Relaxed point defects in SrTi2O5 (C2)

Each is one defect in a periodic cell, named by the atoms that it adds and removes. Nearby atoms may have rearranged, and its site needn't be the most stable one. Unless it was free, the lattice is the bulk crystal's, which may come from another functional.

One Ti vacancy (O45Sr9Ti17), relaxed in r2SCAN:
71
Lattice="2.0177 -3.8668 -9.071 8.3465 -5.8002 0.0588 -25.0396 5.8002 -0.1763" pbc="T T T"
Sr 1.783 -3.816 -8.98
O -8.285 -3.877 -8.485
O -16.636 -1.845 -8.539
O 0.044 -5.843 -8.399
O -10.52 -1.891 -8.187
Ti -10.127 -3.896 -8.073
O -2.145 -3.874 -8.104
O -18.797 0.023 -8.004
Ti 6.628 -7.648 -7.925
Ti -1.698 -5.793 -7.89
O -12.166 -3.868 -7.732
O 4.537 -7.697 -7.616
O -3.786 -5.785 -7.564
O 2.498 -5.804 -7.509
O -5.89 -3.884 -7.456
O -14.238 -1.825 -7.506
Ti -4.052 -3.847 -7.361
Ti -12.403 -1.912 -7.379
Ti 4.322 -5.794 -7.222
Ti -7.632 -3.902 -6.6
Ti -15.921 -2.029 -6.554
O 0.894 -3.844 -6.52
Ti 0.838 -5.867 -6.404
O -7.393 -1.917 -6.39
O -15.914 0.09 -6.371
O -9.559 -3.728 -6.295
O 7.192 -7.795 -6.12
O -1.132 -5.819 -6.138
O -3.822 -3.819 -5.622
O -12.2 -1.959 -5.639
O 4.474 -5.787 -5.496
Sr -18.161 0.068 -4.811
O -15.396 -1.977 -4.723
Sr -13.444 0.041 -4.682
O 1.194 -5.697 -4.566
Sr -1.544 -3.914 -4.552
O -7.333 -3.823 -4.595
Sr -9.77 -1.944 -4.554
Sr -5.087 -1.932 -4.529
Sr 3.272 -3.886 -4.43
O -11.108 -0.047 -3.584
O -19.384 1.952 -3.609
O -2.527 -1.872 -3.527
O -13.452 1.958 -2.987
O -15.471 0.036 -2.946
O -5.099 -0.016 -2.899
O -7.234 -1.924 -2.798
Ti 1.153 -1.99 -2.721
O 1.276 -3.789 -2.614
Ti -7.101 -0.066 -2.642
Ti -15.455 1.855 -2.598
O -21.856 3.958 -2.57
O -8.826 0.147 -1.951
Ti -10.732 -0.085 -1.87
O -17.164 1.83 -1.863
Ti -19.068 2.021 -1.883
Ti -2.28 -1.89 -1.796
O -2.488 -3.81 -1.563
O -10.511 -1.918 -1.626
O -0.386 -1.875 -1.646
O -2.497 -0.008 -1.459
O -22.516 3.995 -1.433
Ti -12.882 1.96 -1.269
Ti -4.578 0.031 -1.165
O -12.447 0.148 -0.96
O -4.141 -1.915 -0.938
O 4.218 -3.957 -0.831
O -14.727 1.964 -0.799
O -6.405 -0.056 -0.728
Sr -8.372 -1.933 -0.129
Sr -8.502 1.883 -0.077
